Relaxed structures: Fm-3m Ir(111) on Fm-3m Ag(111)

13 cells of Ir(111) on 12 of Ag(111), with [13-4] along [1-21]; the film is strained by +2.4% and +2.4% in the plane and −1.0% along its normal. The learned potential PET-MAD placed the film on the substrate, for up to three pairs of terminations. DFT then relaxed up to 6 Å on each side of the interface, with the rest of the substrate held and the rest of the film rigid, and the same atoms of each slab alone.

The interface (Ag60Ir78), relaxed in r2SCAN+rVV10:
138
Lattice="0 10.0004 0 -8.6606 -5.0002 0 0 0 35.84" pbc="T T F"
Ag -8.659 -3.334 6.562
Ag -7.216 -0.834 6.562
Ag -4.329 -0.834 6.562
Ag -8.659 1.666 6.562
Ag -5.772 1.666 6.562
Ag -2.886 1.666 6.562
Ag -7.216 4.166 6.562
Ag -4.329 4.166 6.562
Ag -1.442 4.166 6.562
Ag -5.772 6.666 6.562
Ag -2.886 6.666 6.562
Ag -1.442 9.166 6.562
Ag -7.216 -2.504 8.921
Ag -8.659 -0.004 8.921
Ag -5.773 -0.004 8.921
Ag -2.886 -0.004 8.921
Ag -7.216 2.496 8.921
Ag -4.329 2.496 8.921
Ag -1.442 2.496 8.921
Ag -8.659 4.996 8.921
Ag -5.773 4.996 8.921
Ag -2.886 4.996 8.921
Ag -4.329 7.497 8.921
Ag -1.442 7.496 8.921
Ag -7.217 -4.167 11.271
Ag -5.774 -1.667 11.271
Ag -2.887 -1.667 11.271
Ag -7.217 0.833 11.271
Ag -4.33 0.833 11.271
Ag -1.443 0.833 11.271
Ag -5.774 3.333 11.271
Ag -2.887 3.333 11.271
Ag 0 3.334 11.271
Ag -4.33 5.834 11.271
Ag -1.443 5.834 11.271
Ag 0 8.334 11.271
Ag -5.765 -3.319 13.59
Ag -7.217 -0.813 13.619
Ag -4.336 -0.831 13.631
Ag -2.883 1.636 13.621
Ag -5.744 1.664 13.631
Ag -0.005 1.653 13.579
Ag -7.181 4.152 13.583
Ag -4.297 4.155 13.634
Ag -1.445 9.135 13.614
Ag -8.637 1.661 13.651
Ag -1.442 4.155 13.652
Ag -2.879 6.665 13.663
Ag -7.316 -2.473 15.883
Ag -8.595 4.923 15.862
Ag -5.716 5.099 15.9
Ag -4.404 -2.427 15.977
Ag -2.878 -0.123 15.995
Ag -5.824 0.046 16.017
Ag -1.485 2.359 15.95
Ag -7.065 2.549 15.976
Ag -4.248 2.483 16.01
Ag -2.897 5.039 16.018
Ag -0.056 4.96 16
Ag -1.348 7.445 16.008
Ir -4.781 -0.847 18.415
Ir -7.443 -0.068 18.431
Ir -2.796 1.133 18.418
Ir -5.496 1.848 18.411
Ir -8.176 2.648 18.437
Ir -0.762 3.047 18.44
Ir -3.474 3.773 18.424
Ir -1.468 5.721 18.407
Ir -4.137 6.436 18.425
Ir -2.156 8.431 18.428
Ir -6.77 -2.774 18.466
Ir -0.148 0.355 18.472
Ir -6.168 4.521 18.46
Ir -8.35 -3.115 20.578
Ir -3.693 -1.993 20.563
Ir -6.344 -1.208 20.565
Ir -1.711 -0.043 20.569
Ir -4.359 0.716 20.555
Ir -7.036 1.487 20.561
Ir -2.352 2.653 20.565
Ir -5.025 3.393 20.566
Ir -7.713 4.17 20.578
Ir -0.359 4.582 20.57
Ir -3.019 5.323 20.569
Ir -5.681 6.075 20.577
Ir -1.051 7.255 20.57
Ir -5.905 0.328 22.748
Ir -3.906 2.25 22.749
Ir -5.237 -2.369 22.754
Ir -7.899 -1.588 22.756
Ir -3.246 -0.442 22.752
Ir -8.572 1.102 22.759
Ir -1.243 1.49 22.755
Ir -6.575 3.018 22.753
Ir -1.905 4.178 22.759
Ir -4.572 4.936 22.757
Ir -7.239 5.712 22.756
Ir -2.579 6.866 22.761
Ir -0.586 8.793 22.759
Ir -6.804 -2.751 24.953
Ir -4.805 -0.827 24.953
Ir -7.47 -0.058 24.953
Ir -0.142 0.327 24.953
Ir -2.807 1.096 24.953
Ir -5.471 1.865 24.953
Ir -8.136 2.634 24.953
Ir -0.808 3.019 24.953
Ir -3.473 3.788 24.953
Ir -6.138 4.558 24.953
Ir -1.474 5.711 24.953
Ir -4.139 6.481 24.953
Ir -2.14 8.404 24.953
Ir -8.356 -3.137 27.135
Ir -3.693 -1.983 27.135
Ir -6.358 -1.213 27.135
Ir -1.694 -0.059 27.135
Ir -4.359 0.71 27.135
Ir -7.024 1.479 27.135
Ir -2.361 2.633 27.135
Ir -5.025 3.402 27.135
Ir -7.69 4.171 27.135
Ir -0.362 4.556 27.135
Ir -3.027 5.325 27.135
Ir -5.691 6.095 27.135
Ir -1.028 7.249 27.135
Ir -5.245 -2.368 29.261
Ir -7.91 -1.599 29.261
Ir -3.247 -0.445 29.261
Ir -5.912 0.324 29.261
Ir -8.576 1.093 29.261
Ir -1.248 1.478 29.261
Ir -3.913 2.247 29.261
Ir -6.578 3.017 29.261
Ir -1.914 4.17 29.261
Ir -4.579 4.94 29.261
Ir -7.244 5.709 29.261
Ir -2.581 6.863 29.261
Ir -0.582 8.786 29.261

The strained slab of Fm-3m Ir(111) alone (Ir78), relaxed in r2SCAN+rVV10:
78
Lattice="0 10.0004 0 -8.6606 -5.0002 0 0 0 24" pbc="T T F"
Ir -6.799 -2.758 6.598
Ir -4.801 -0.834 6.598
Ir -7.465 -0.064 6.598
Ir -0.138 0.32 6.598
Ir -2.802 1.089 6.598
Ir -5.467 1.858 6.598
Ir -8.132 2.627 6.598
Ir -0.804 3.012 6.598
Ir -3.468 3.782 6.598
Ir -6.133 4.551 6.598
Ir -1.47 5.705 6.598
Ir -4.135 6.474 6.598
Ir -2.136 8.397 6.598
Ir -8.357 -3.125 8.73
Ir -3.693 -1.971 8.729
Ir -6.358 -1.202 8.73
Ir -1.695 -0.048 8.73
Ir -4.36 0.722 8.73
Ir -7.025 1.491 8.73
Ir -2.361 2.645 8.73
Ir -5.026 3.414 8.73
Ir -7.691 4.183 8.73
Ir -0.363 4.568 8.73
Ir -3.027 5.337 8.73
Ir -5.692 6.106 8.73
Ir -1.029 7.26 8.73
Ir -5.24 -2.353 10.909
Ir -7.905 -1.584 10.909
Ir -3.241 -0.43 10.909
Ir -5.906 0.339 10.909
Ir -8.571 1.108 10.909
Ir -1.243 1.493 10.909
Ir -3.907 2.262 10.909
Ir -6.572 3.031 10.909
Ir -1.909 4.185 10.909
Ir -4.574 4.955 10.909
Ir -7.239 5.724 10.909
Ir -2.575 6.878 10.909
Ir -0.577 8.801 10.909
Ir -6.805 -2.748 13.109
Ir -4.806 -0.825 13.109
Ir -7.471 -0.055 13.109
Ir -0.143 0.329 13.109
Ir -2.807 1.098 13.109
Ir -5.472 1.868 13.109
Ir -8.137 2.637 13.109
Ir -0.809 3.022 13.109
Ir -3.474 3.791 13.109
Ir -6.138 4.56 13.109
Ir -1.475 5.714 13.109
Ir -4.14 6.483 13.109
Ir -2.141 8.407 13.109
Ir -8.357 -3.134 15.291
Ir -3.694 -1.98 15.291
Ir -6.359 -1.211 15.291
Ir -1.695 -0.057 15.291
Ir -4.36 0.712 15.291
Ir -7.025 1.482 15.291
Ir -2.361 2.636 15.291
Ir -5.026 3.405 15.291
Ir -7.691 4.174 15.291
Ir -0.363 4.559 15.291
Ir -3.028 5.328 15.291
Ir -5.692 6.097 15.291
Ir -1.029 7.251 15.291
Ir -5.246 -2.366 17.417
Ir -7.911 -1.596 17.417
Ir -3.248 -0.442 17.417
Ir -5.912 0.327 17.417
Ir -8.577 1.096 17.417
Ir -1.249 1.481 17.417
Ir -3.914 2.25 17.417
Ir -6.579 3.019 17.417
Ir -1.915 4.173 17.417
Ir -4.58 4.942 17.417
Ir -7.245 5.712 17.417
Ir -2.582 6.866 17.417
Ir -0.583 8.789 17.417
